Relaxed structures: amorphous SiO2/HfO2 with an oxide layer of 75% Ta and 25% C

Each slab has the added oxide between SiO2 below and HfO2 above. Learned potentials melted, quenched and relaxed it. DFT then relaxed only its middle, for up to 12 steps.

A slab (C2Hf24O115Si24Ta6), relaxed in r2SCAN:
171
Lattice="10.5 0 0 0 10.5 0 0 0 30" pbc="T T F"
O 7.008 1.477 5.35
O 7.602 4.289 5.383
O 7.91 9.407 5.435
O 3.692 1.853 5.55
O 8.846 6.849 5.608
O 3.615 4.779 5.651
O 2.352 7.379 5.726
O 5.194 10.15 5.754
O 0.074 8.82 5.958
Si 6.789 10.482 5.994
Si 7.038 2.917 6.12
O 2.514 9.981 6.052
Si 9.007 8.393 6.161
Si 3.836 0.393 6.304
Si 3.943 3.288 6.305
Si 7.943 5.652 6.255
Si 1.629 8.667 6.446
Si 2.973 6.073 6.473
O 6.534 6.389 6.567
O 5.534 3.272 6.66
O 1.665 5.462 7.224
O 8.116 2.613 7.286
O 2.869 3.189 7.534
O 4.109 6.675 7.479
O 8.678 5.124 7.619
O 6.96 10.434 7.615
O 0.127 3.354 7.838
O 8.649 8.45 7.759
O 3.984 0.674 7.909
Si 5.672 6.67 7.899
Si 1.584 4.051 8.002
Si 9.042 3.619 8.134
O 1.655 8.47 8.073
Si 7.398 9.168 8.535
O 6.181 8.06 8.595
O 5.913 5.393 8.867
Si 3.637 0.68 9.474
O 1.685 4.42 9.609
Si 1.79 8.91 9.623
O 8.818 3.632 9.706
O 2.198 10.476 9.679
O 3.593 2.212 9.945
O 7.785 9.342 10.069
O 8.942 1.111 10.17
O 2.975 8.136 10.398
O 0.422 8.66 10.443
Si 5.828 5.38 10.48
O 4.765 10.473 10.453
Si 9.298 2.554 10.806
O 0.417 2.523 10.96
O 5.238 3.971 10.958
O 4.828 6.528 10.982
Si 1.304 3.888 11.09
O 7.257 5.723 11.137
Si 8.282 10.483 11.085
Si 4.042 2.961 11.299
Si 3.514 7.181 11.574
O 6.988 0.56 11.828
Si 5.386 0.469 11.881
O 2.681 3.578 11.909
O 0.223 4.78 11.927
O 9.151 7.393 11.907
Si 10.243 8.571 11.906
O 8.391 2.801 12.099
O 2.34 6.202 12.085
O 9.373 9.921 12.146
O 4.674 1.856 12.308
Si 7.859 6.562 12.372
O 6.691 7.347 13.146
O 3.807 7.803 13.102
O 0.863 8.315 13.056
O 5.179 9.986 13.166
Si 10.152 4.858 13.438
O 8.576 5.448 13.364
Hf 7.823 3.352 13.866
O 5.819 4.018 13.88
Ta 2.013 7.01 13.882
O 2.311 0.471 14.037
O 9.842 3.52 14.223
O 0.604 5.844 14.265
Ta 5.591 8.561 14.276
C 2.749 1.403 14.557
O 3.505 5.471 14.781
O 7.72 1.833 14.977
O 3.188 2.328 15.105
O 7.072 9.143 15.177
Ta 5.048 4.731 15.352
O 5.994 6.559 15.634
O 2.037 7.727 15.648
O 4.364 8.897 15.693
O 7.378 4.846 15.806
C 7.253 6.085 15.986
O 8.113 6.871 16.455
Hf 8.614 1.549 16.675
O 9.586 10.315 16.681
O 5.095 3.559 16.84
Ta 2.858 8.816 16.974
Hf 7.987 9.015 16.983
O 9.77 3.098 17.102
O 1.813 10.279 17.108
O 7.046 0.338 17.39
O 1.83 7.916 18.378
O 4.124 9.023 18.47
O 9.516 8.481 18.58
O 6.83 8.663 18.554
O 9.236 1.311 18.728
O 4.101 1.536 18.67
O 3.854 4.829 18.738
O 1.319 5.031 18.739
Hf 0.276 10.414 18.662
O 1.206 1.716 18.843
Ta 5.111 3.346 18.788
O 9.324 5.282 18.774
Hf 0.014 3.423 18.874
Hf 5.644 10.435 18.992
Hf 0.226 6.735 19.088
O 6.607 4.387 19.161
O 6.44 1.903 19.386
O 1.732 10.087 20.081
Hf 2.748 1.491 20.199
Ta 2.745 5.047 20.245
Hf 3.053 8.428 20.213
Hf 8.056 8.48 20.247
Hf 8.128 1.37 20.348
Hf 7.998 5.243 20.268
O 6.988 6.864 20.518
O 6.93 10.202 20.525
O 4.245 3.295 20.649
O 9.198 3.263 20.579
O 1.734 3.399 20.559
O 1.634 6.72 20.562
O 4.072 6.71 20.693
O 9.524 6.889 20.725
O 9.514 10.247 20.656
O 4.229 10.26 20.689
O 3.061 5.032 22.346
O 8.311 5.022 22.346
O 3.061 8.54 22.349
O 3.061 1.538 22.352
O 8.31 1.521 22.352
O 8.311 8.524 22.35
O 0.34 1.531 22.548
O 5.59 1.529 22.545
O 0.34 5.029 22.548
O 5.59 5.029 22.542
O 0.338 8.534 22.549
O 5.59 8.532 22.544
Hf 4.475 3.28 22.831
Hf 9.726 3.278 22.833
Hf 4.478 6.781 22.827
Hf 9.728 6.778 22.833
Hf 4.473 10.281 22.834
Hf 9.724 10.281 22.836
Hf 1.811 1.534 23.939
Hf 7.059 1.524 23.936
Hf 1.815 5.031 23.934
Hf 7.063 5.024 23.932
Hf 1.813 8.534 23.936
Hf 7.061 8.525 23.935
O 3.108 3.287 24.308
O 8.355 3.273 24.305
O 3.111 6.784 24.3
O 8.36 6.769 24.305
O 3.106 10.285 24.309
O 8.355 10.27 24.31
O 0.665 3.283 24.364
O 5.914 3.277 24.359
O 0.67 6.783 24.359
O 5.917 6.778 24.356
O 0.663 10.286 24.365
O 5.913 10.277 24.363

A slab (C2Hf24O115Si24Ta6), relaxed in r2SCAN:
171
Lattice="10.5 0 0 0 10.5 0 0 0 30" pbc="T T F"
O 0.666 5.363 5.208
O 9.705 2.914 5.29
O 4.953 0.424 5.648
O 2.442 7.147 5.577
O 10.183 0.298 5.717
O 7.594 1.298 5.728
O 0.193 8.203 5.814
O 2.316 9.972 5.814
Si 10.303 4.247 6.023
Si 0.956 6.766 6.031
Si 9.18 1.547 6.066
O 4.221 5.457 6.056
O 5.508 2.968 6.184
Si 6.073 1.426 6.33
O 6.653 5.391 6.321
O 4.506 8.368 6.276
Si 0.749 9.684 6.28
Si 3.874 9.891 6.351
O 9.153 5.271 6.482
Si 3.725 6.947 6.513
Si 5.353 4.503 6.7
O 0.578 3.699 7.344
Si 7.882 5.614 7.327
O 0.909 6.389 7.63
O 9.308 1.839 7.665
O 6.154 0.969 7.896
O 0.769 9.697 7.913
O 3.804 10.355 7.915
O 7.91 7.113 7.977
O 3.369 6.848 8.11
O 5.13 4.514 8.322
Si 10.492 2.656 8.44
O 7.689 4.542 8.548
O 1.204 1.643 8.818
Si 2.011 6.292 8.816
Si 4.909 0.551 8.865
Si 1.125 0.076 9.253
O 2.101 4.786 9.359
Si 6.326 4.794 9.436
Si 7.807 7.34 9.583
O 4.506 1.861 9.713
O 10.292 3.425 9.829
O 7.651 8.931 9.878
O 5.354 9.894 9.943
O 6.543 6.332 10.014
O 1.333 7.162 10.059
O 9.184 6.771 10.207
O 2.382 10.069 10.22
Si 1.147 4.09 10.478
O 0.159 0.104 10.637
O 6.15 3.748 10.649
Si 6.758 10.007 10.763
Si 5.51 2.286 10.933
O 6.731 1.173 10.991
Si 0.076 6.655 11.013
O 2.158 3.134 11.232
O 0.492 5.159 11.467
O 3.853 6.055 11.582
Si 1.503 10.36 11.614
C 4.069 7.146 11.927
O 7.162 9.482 12.233
O 4.537 2.403 12.252
O 4.278 8.229 12.282
O 10.315 7.313 12.425
O 2.29 0.975 12.488
Si 2.911 2.454 12.46
O 1.177 9.355 12.803
Si 0.195 8.335 13.594
Si 7.843 9.729 13.674
O 2.496 3.267 13.815
O 8.141 0.826 13.899
O 9.231 8.963 13.972
O 4.711 6.069 14.564
O 1.139 7.605 14.716
O 6.631 9.344 14.688
C 4.904 4.976 14.863
O 8.024 6.108 15.017
O 5.072 3.848 15.134
Si 8.37 1.518 15.341
O 7.775 3.067 15.421
Ta 1.548 3.613 15.448
O 10.3 4.265 15.454
O 3.834 8.948 15.568
O 9.877 1.537 15.809
O 0.675 9.705 15.82
Ta 5.389 10.012 15.947
Ta 8.465 4.868 16.124
O 4.765 1.268 16.207
Ta 2.098 8.443 16.224
O 7.256 0.902 16.381
O 1.729 2.084 16.396
O 2.586 4.684 16.505
Hf 6.193 2.583 16.847
Ta 0.568 0.605 17.106
O 6.704 4.621 17.204
O 2.028 7.083 17.465
O 5.899 9.341 17.522
O 9.4 5.609 17.639
O 2.242 9.933 17.572
O 9.493 10.488 17.898
Hf 2.652 5.285 18.5
O 6.386 2.63 18.781
O 8.937 2.974 18.84
O 4.455 6.127 18.786
O 1.181 1.26 18.913
O 3.924 3.686 19.134
O 0.953 4.168 19.168
Hf 5.821 4.697 19.267
Ta 9.6 4.683 19.278
O 4.046 8.694 19.322
O 7.661 8.415 19.373
Hf 5.857 9.684 19.504
O 0.628 9.103 19.579
Hf 2.521 10.118 19.644
O 4.445 0.681 19.703
Hf 9.148 9.915 19.744
O 7.717 5.19 19.791
O 7.314 0.47 20.062
O 2.287 6.351 20.263
Hf 7.842 2.346 20.506
O 9.759 6.266 20.472
Hf 0.784 2.324 20.662
Hf 4.013 2.375 20.746
Hf 4.133 7.274 20.701
O 9.603 1.075 20.79
Hf 7.698 7.054 20.819
Hf 0.746 7.581 20.831
O 5.809 6.119 20.89
O 2.356 1.034 21.08
O 5.923 3.301 21.132
O 9.521 3.595 21.19
O 5.863 8.638 21.238
O 2.409 3.51 21.295
O 9.353 8.582 21.321
O 2.499 8.716 21.289
O 0.681 2.276 22.894
O 4.184 2.273 22.889
O 7.682 2.277 22.889
O 0.689 7.527 22.876
O 4.184 7.525 22.887
O 7.683 7.527 22.88
O 0.689 4.801 23.078
O 4.186 4.801 23.079
O 7.687 4.805 23.077
O 0.687 10.056 23.073
O 4.188 10.052 23.085
O 7.685 10.055 23.08
Hf 2.437 3.686 23.372
Hf 5.936 3.687 23.368
Hf 9.435 3.689 23.373
Hf 2.436 8.938 23.364
Hf 5.937 8.939 23.37
Hf 9.436 8.942 23.358
Hf 0.685 1.021 24.474
Hf 4.187 1.024 24.474
Hf 7.686 1.026 24.473
Hf 0.689 6.278 24.462
Hf 4.188 6.272 24.469
Hf 7.687 6.277 24.465
O 2.436 2.318 24.849
O 5.934 2.318 24.843
O 2.431 7.57 24.839
O 5.94 7.567 24.842
O 9.438 7.573 24.829
O 9.43 2.322 24.85
O 2.439 5.128 24.894
O 5.937 5.126 24.893
O 9.438 5.132 24.892
O 2.433 10.375 24.893
O 5.939 10.376 24.901
O 9.438 10.378 24.89

A slab (C2Hf24O115Si24Ta6), relaxed in r2SCAN:
171
Lattice="10.5 0 0 0 10.5 0 0 0 30" pbc="T T F"
O 6.724 8.22 5.143
O 9.567 7.525 5.165
O 1.742 6.793 5.621
O 4.538 7.1 5.664
Si 8.147 7.855 5.933
Si 0.199 6.823 6.143
Si 5.357 8.448 6.082
O 7.968 3.675 6.313
O 10.166 5.298 6.393
Si 3.17 6.574 6.393
O 4.016 9.436 6.424
O 6.979 1.038 6.606
O 5.403 3.307 6.593
O 3.407 5.007 6.644
O 8.493 9.266 6.715
O 7.877 6.436 6.777
Si 6.842 2.643 6.941
Si 8.683 5.002 6.999
O 6.141 8.973 7.439
Si 7.304 10.127 7.426
O 0.11 7.643 7.545
Si 4.506 4.257 7.56
O 3.148 7.397 7.797
Si 3.329 9.028 7.872
O 1.824 9.548 8.122
O 5.345 5.358 8.473
O 6.963 2.756 8.551
O 3.683 3.305 8.571
O 8.854 4.557 8.572
Si 0.592 8.653 8.709
O 7.638 0.006 8.953
O 9.391 1.949 9.199
O 4.172 9.455 9.188
O 10.077 9.801 9.192
Si 8.341 3.207 9.301
Si 9.029 0.423 9.658
Si 5.222 5.81 10.036
O 1.011 7.761 10.007
Si 3.753 3.27 10.23
O 4.104 6.969 10.269
O 6.604 6.437 10.619
Si 4.202 8.572 10.563
O 2.27 3.598 10.807
O 4.758 4.441 10.755
O 8.136 3.628 10.866
O 4.223 1.883 10.996
O 8.809 0.397 11.252
O 5.593 8.779 11.361
O 2.86 8.989 11.398
Si 1.378 8.334 11.47
O 8.23 8.364 11.502
O 10.223 5.388 11.555
O 10.447 2.784 11.72
Si 6.779 7.681 11.675
Si 9.372 3.981 11.831
O 0.21 9.311 11.953
Si 1.483 3.052 12.119
Si 9.113 9.583 12.156
O 2.11 1.62 12.545
Si 3.748 1.615 12.554
O 1.491 7.221 12.719
O 6.597 7.091 13.165
O 4.229 0.249 13.252
O 4.103 2.932 13.441
O 1.598 4.142 13.382
O 9.182 4.284 13.436
Ta 0.05 5.653 13.44
O 8.762 9.795 13.7
O 9.527 7.039 13.902
Si 1.802 7.834 14.3
O 3.314 8.371 14.261
O 6.501 4.27 14.494
Si 4.268 9.694 14.491
O 5.762 9.119 14.57
C 7.045 3.253 14.694
Si 6.399 7.626 14.688
O 0.832 8.966 14.797
O 7.577 2.213 14.881
Ta 3.133 3.56 15.027
O 1.31 6.402 15.016
Hf 9.36 8.698 15.231
O 5.311 6.664 15.433
O 7.695 7.663 15.596
O 1.697 2.674 15.748
O 3.877 10.396 15.896
O 4.364 2.628 16.037
O 3.293 5.088 16.072
O 9.728 2.448 16.518
O 8.965 9.963 16.709
O 6.301 0.944 16.9
O 7.444 4.342 17.021
O 9.465 5.379 16.95
Ta 4.423 6.551 17.068
Hf 8.259 1.28 17.188
Hf 1.043 6.195 17.208
O 2.736 7.297 17.233
Ta 4.448 1.13 17.264
O 10.427 7.943 17.299
Ta 0.824 2.344 17.509
C 8.389 5.024 17.502
O 1.33 4.239 17.939
O 5.291 8.008 17.909
O 2.47 1.368 17.981
O 10.462 0.623 18.251
O 4.871 2.656 18.633
O 4.935 5.438 18.584
Ta 9.781 9.214 18.6
O 8.103 8.059 18.735
O 7.98 2.512 18.836
O 8.166 5.32 18.791
O 4.782 0.102 18.929
O 8.049 10.468 18.896
Hf 6.42 3.856 19.15
O 1.195 6.328 19.23
Hf 6.368 9.177 19.165
O 0.328 2.653 19.501
O 1.104 9.349 19.466
Hf 1.282 4.356 20.085
Hf 1.25 0.901 20.187
Hf 8.282 6.689 20.335
Hf 4.403 1.57 20.42
Hf 4.669 6.476 20.435
O 3.372 7.914 20.396
O 9.823 8.004 20.409
Hf 7.982 1.289 20.471
O 2.652 2.615 20.458
O 6.371 7.703 20.511
Hf 1.436 7.72 20.619
O 6.3 2.549 20.722
O 6.466 5.196 20.792
O 2.979 0.117 20.942
O 9.864 0.342 20.887
O 10.012 5.162 20.892
O 2.997 5.257 20.891
O 6.501 10.453 20.885
O 1.2 1.258 22.516
O 4.711 1.259 22.513
O 8.205 1.265 22.514
O 1.208 6.507 22.509
O 4.703 6.51 22.511
O 8.204 6.513 22.508
O 1.206 3.978 22.704
O 4.704 3.98 22.701
O 8.204 3.985 22.709
O 1.203 9.23 22.706
O 4.704 9.232 22.71
O 8.203 9.235 22.705
Hf 2.955 5.096 22.992
Hf 6.454 5.099 22.991
Hf 9.956 5.097 22.991
Hf 2.953 10.344 22.996
Hf 6.454 10.35 22.998
Hf 9.953 10.35 22.997
Hf 1.204 2.511 24.099
Hf 4.705 2.513 24.096
Hf 8.204 2.512 24.1
Hf 1.203 7.758 24.094
Hf 4.703 7.759 24.097
Hf 8.203 7.762 24.093
O 2.956 1.216 24.466
O 6.458 1.218 24.474
O 9.951 1.217 24.474
O 2.955 3.658 24.522
O 6.452 3.661 24.52
O 9.955 3.66 24.523
O 2.954 6.463 24.466
O 6.453 6.467 24.465
O 9.956 6.466 24.463
O 2.951 8.906 24.525
O 6.454 8.908 24.523
O 9.952 8.907 24.521

A slab (C2Hf24O115Si24Ta6), relaxed in r2SCAN:
171
Lattice="10.5 0 0 0 10.5 0 0 0 30" pbc="T T F"
O 8.241 4.316 5.207
O 5.349 4.508 5.339
O 0.232 5.026 5.326
O 10.277 2.437 5.728
O 2.716 5.594 5.74
O 0.695 7.567 5.796
Si 9.689 3.949 5.912
Si 6.854 4.629 6.021
O 0.072 10.287 5.975
Si 1.188 6.043 6.143
O 8.18 1.117 6.168
O 2.595 9.152 6.155
Si 3.985 4.705 6.265
O 5.634 1.477 6.388
Si 9.772 1.103 6.526
O 3.477 3.138 6.503
O 6.851 6.189 6.531
Si 0.996 9.025 6.463
O 5.046 8.304 6.968
Si 7.044 1.832 7.083
Si 4.295 1.884 7.2
O 6.988 3.467 7.173
Si 3.743 9.258 7.304
O 3.729 0.395 7.518
O 9.613 4.097 7.539
O 4.532 5.652 7.515
Si 5.669 6.847 7.47
O 0.929 5.877 7.754
O 0.747 9.041 8.073
O 9.845 1.242 8.178
O 7.288 1.22 8.579
O 4.702 2.615 8.585
Si 10.188 5.199 8.578
O 3.22 8.6 8.697
O 8.946 6.193 8.862
O 6.398 7.083 8.896
Si 8.715 1.078 9.331
Si 1.736 8.848 9.336
Si 7.606 6.41 9.726
O 0.078 4.526 9.987
O 9.141 2.305 10.245
Si 4.702 2.985 10.183
O 1.26 7.563 10.19
O 1.652 10.125 10.34
O 7.135 5.003 10.353
O 8.622 10.314 10.355
O 3.439 2.097 10.707
O 4.316 4.503 10.709
O 6.184 2.731 10.905
O 7.967 7.406 10.92
Si 10.03 3.39 11.017
Si 7.174 3.897 11.534
O 0.902 2.826 11.65
Si 1.193 7.325 11.793
Si 2.431 2.325 11.967
O 8.776 3.852 11.992
Si 1.36 10.238 11.952
Si 8.872 10.327 11.975
O 2.312 6.21 12.112
O 10.382 0.336 12.201
O 10.249 6.732 12.166
Si 8.773 7.366 12.308
Ta 3.812 5.206 12.467
O 1.529 8.732 12.531
O 2.336 0.836 12.63
O 5.265 6.514 12.617
O 8.838 8.904 12.71
O 7.77 0.708 12.763
O 3.122 3.448 12.88
O 6.441 4.359 12.942
O 7.935 6.521 13.381
Si 6.46 5.907 13.535
Si 7.237 0.852 14.288
O 5.66 1.203 14.305
O 3.755 5.356 14.395
O 8.161 1.961 14.996
O 6.157 6.061 15.117
O 0.323 7.407 15.148
O 7.448 9.88 15.101
O 0.517 2.832 15.27
O 3.34 2.605 15.688
Ta 4.408 1.052 15.787
C 6.582 9.215 15.873
O 5.414 9.647 16.017
Ta 9.348 2.907 16.182
Ta 4.191 5.854 16.158
O 2.974 10.415 16.175
C 10.368 7.561 16.262
O 8.12 4.415 16.391
O 6.964 8.161 16.448
O 3.766 7.584 16.477
Ta 1.81 3.336 16.644
O 9.212 6.899 16.607
Ta 7.482 6.131 16.795
O 2.741 4.964 16.982
O 5.397 1.461 17.247
O 0.368 8.307 17.2
O 0.122 4.293 17.252
O 5.583 5.173 17.261
O 9.581 1.594 17.381
Hf 2.932 9.053 17.657
O 1.671 2.353 18.17
O 7.388 6.071 18.654
O 2.165 7.523 18.839
O 1.511 10.103 18.883
O 4.086 10.159 18.949
O 6.71 3.108 19.18
O 4.176 3.209 19.169
O 9.459 10.027 19.221
Hf 0.097 1.239 19.284
Hf 5.34 1.517 19.285
O 9.606 3.095 19.348
Hf 0.06 4.846 19.272
O 4.561 6.581 19.254
O 9.812 6.66 19.285
Hf 5.533 4.879 19.436
Hf 0.307 8.43 19.448
O 1.779 4.817 20.175
O 6.894 1.008 20.436
O 7.062 8.319 20.415
Hf 8.131 6.67 20.627
Hf 3.143 6.844 20.558
O 1.644 1.502 20.663
Hf 8.086 3.105 20.672
Hf 2.878 3.157 20.696
Hf 8.102 9.944 20.734
Hf 2.859 10.123 20.681
O 6.94 4.97 20.917
O 1.602 8.533 21
O 9.41 1.35 21.101
O 4.202 1.398 21.069
O 9.459 4.843 21.082
O 4.176 4.86 21.149
O 9.494 8.331 21.17
O 4.136 8.498 21.171
O 3.044 3.146 22.78
O 8.293 3.139 22.78
O 3.043 6.641 22.779
O 8.292 6.643 22.779
O 3.042 10.139 22.778
O 8.292 10.142 22.781
O 0.323 3.14 22.976
O 5.572 3.141 22.978
O 0.321 6.636 22.977
O 5.572 6.642 22.975
O 0.319 10.139 22.976
O 5.572 10.142 22.977
Hf 4.46 1.39 23.261
Hf 9.708 1.391 23.262
Hf 4.458 4.891 23.263
Hf 9.708 4.888 23.263
Hf 4.458 8.392 23.262
Hf 9.707 8.388 23.262
Hf 1.796 3.14 24.366
Hf 7.045 3.14 24.367
Hf 1.795 6.637 24.366
Hf 7.044 6.641 24.365
Hf 1.794 10.138 24.363
Hf 7.046 10.14 24.367
O 3.092 1.392 24.731
O 8.342 1.393 24.738
O 3.092 4.893 24.738
O 8.339 4.891 24.735
O 3.093 8.39 24.737
O 8.343 8.391 24.738
O 0.651 1.39 24.789
O 5.9 1.39 24.791
O 0.649 4.888 24.793
O 5.898 4.892 24.79
O 0.651 8.388 24.786
O 5.901 8.393 24.789

A slab (C2Hf24O115Si24Ta6), relaxed in r2SCAN:
171
Lattice="10.5 0 0 0 10.5 0 0 0 30" pbc="T T F"
O 6.974 1.133 5.279
O 1.548 0.157 5.504
O 4.211 0.313 5.46
O 9.504 0.503 5.469
O 8.792 3.213 5.469
Si 8.408 1.641 5.868
O 10.424 8.464 5.997
Si 5.689 0.572 6.13
O 9.564 5.928 6.117
Si 2.854 0.858 6.176
Si 0.152 10.073 6.163
O 3.076 2.492 6.251
Si 8.686 4.574 6.415
O 7.142 5.053 6.396
O 6.045 9.573 6.624
Si 9.586 7.378 6.894
O 4.683 4.481 7.013
O 8.088 7.968 6.994
O 5.433 1.809 7.167
Si 4.251 2.934 7.312
O 8.391 1.663 7.503
Si 5.97 5.375 7.46
O 5.741 6.997 7.539
Si 6.633 8.383 7.537
O 2.651 0.529 7.786
O 0.504 2.255 7.841
O 0.215 10.229 7.799
O 9.149 4.119 7.908
Si 9.465 2.589 8.305
Si 1.196 0.878 8.42
O 10.138 7.206 8.428
O 3.826 2.789 8.852
O 6.43 4.784 8.896
O 6.766 9.087 8.979
O 1.22 1.147 9.977
O 9.689 2.664 9.957
Si 10.114 7.282 10.043
Si 3.42 3.177 10.344
O 1.862 3.644 10.282
Si 6.588 9.872 10.343
O 5.296 0.359 10.384
O 0.863 8.233 10.419
Si 6.034 4.718 10.501
O 8 0.104 10.646
Si 0.7 2.547 10.653
O 10.305 5.807 10.708
O 2.744 9.947 10.737
O 4.503 4.276 10.785
O 8.785 7.85 10.846
O 6.011 6.239 11.014
Si 3.958 0.365 11.319
O 3.551 1.927 11.38
O 7.031 3.741 11.385
Si 1.364 9.377 11.431
O 6.194 8.81 11.463
O 0.048 10.322 11.755
Si 8.963 0.188 11.964
Si 5.893 7.391 12.121
O 0.751 2.444 12.243
Si 10.27 5.569 12.319
O 8.581 1.694 12.496
Si 8.565 7.883 12.505
Si 8.045 3.235 12.571
O 9.242 4.325 12.684
O 4.453 7.538 12.842
O 1.97 8.727 12.798
O 4.171 10.22 12.814
O 1.177 5.065 12.869
O 8.512 9.453 12.941
O 9.778 6.947 13.043
O 7.201 7.174 13.065
Si 3.513 8.795 13.321
Ta 1.084 3.417 13.931
O 7.316 3.291 14.072
O 2.681 3.12 14.714
O 10.376 2.221 14.82
O 3.454 8.74 14.922
O 9.965 9.758 15.309
O 0.825 4.722 15.43
O 6.368 1.019 15.529
O 7.99 8.665 15.726
Ta 6.994 3.106 15.902
C 8.874 9.579 15.88
C 5.245 1.174 16.164
O 3.934 5.254 16.227
O 1.695 0.128 16.388
Hf 10.47 1.149 16.44
O 6.534 4.786 16.414
O 4.589 0.142 16.462
O 5.052 2.381 16.603
Ta 2.217 4.324 16.583
Ta 2.679 9.126 16.613
O 1.375 7.896 16.755
O 5.31 7.953 16.791
O 8.532 10.495 16.785
O 8.465 2.584 16.881
Hf 6.54 9.591 17.022
O 1.374 2.618 17.141
Ta 5.261 6.141 17.284
O 1.716 5.544 17.84
O 6.291 0.575 18.446
O 2.934 8.812 18.538
O 10.297 0.984 18.567
O 4.131 6.114 18.681
O 6.904 6.156 18.667
O 7.171 8.725 18.665
O 3.289 3.508 18.779
O 9.925 6.211 18.817
Hf 1.243 7.375 18.8
O 3.202 0.959 18.872
O 6.666 3.267 18.866
O 10.012 8.614 18.861
O 10.189 3.435 19.011
Hf 8.513 2.299 19.105
Hf 4.885 2.12 19.157
Hf 1.544 2.219 19.185
Ta 8.426 7.297 19.347
O 8.386 0.667 20.3
Hf 3.374 4.965 20.336
Hf 3.208 9.956 20.306
Hf 6.558 9.968 20.328
Hf 10.213 10.075 20.282
Hf 6.617 4.822 20.388
Hf 10.303 4.846 20.382
O 1.563 6.018 20.355
O 1.385 0.694 20.568
O 4.999 0.771 20.636
O 1.435 8.668 20.66
O 4.936 8.781 20.724
O 4.927 3.394 20.764
O 1.502 3.498 20.796
O 8.428 3.455 20.788
O 8.394 6.007 20.752
O 8.398 8.617 20.816
O 5.056 5.862 20.899
O 3.196 4.566 22.448
O 3.2 9.813 22.442
O 6.708 9.813 22.444
O 10.203 9.814 22.443
O 6.708 4.564 22.45
O 10.204 4.566 22.451
O 3.199 2.037 22.642
O 6.704 2.036 22.64
O 10.201 2.038 22.645
O 3.202 7.286 22.643
O 6.7 7.284 22.639
O 10.2 7.285 22.643
Hf 1.45 3.153 22.934
Hf 4.951 3.15 22.927
Hf 8.453 3.154 22.932
Hf 1.45 8.4 22.925
Hf 4.952 8.4 22.927
Hf 8.451 8.402 22.925
Hf 3.2 0.561 24.029
Hf 6.703 0.565 24.029
Hf 10.201 0.562 24.03
Hf 3.2 5.814 24.034
Hf 6.701 5.816 24.033
Hf 10.2 5.815 24.036
O 1.453 4.518 24.41
O 4.948 4.519 24.398
O 8.456 4.52 24.409
O 1.453 9.765 24.399
O 4.952 9.768 24.398
O 8.454 9.768 24.401
O 1.45 1.708 24.46
O 4.952 1.709 24.452
O 8.45 1.712 24.459
O 1.449 6.962 24.457
O 4.952 6.962 24.46
O 8.447 6.963 24.457
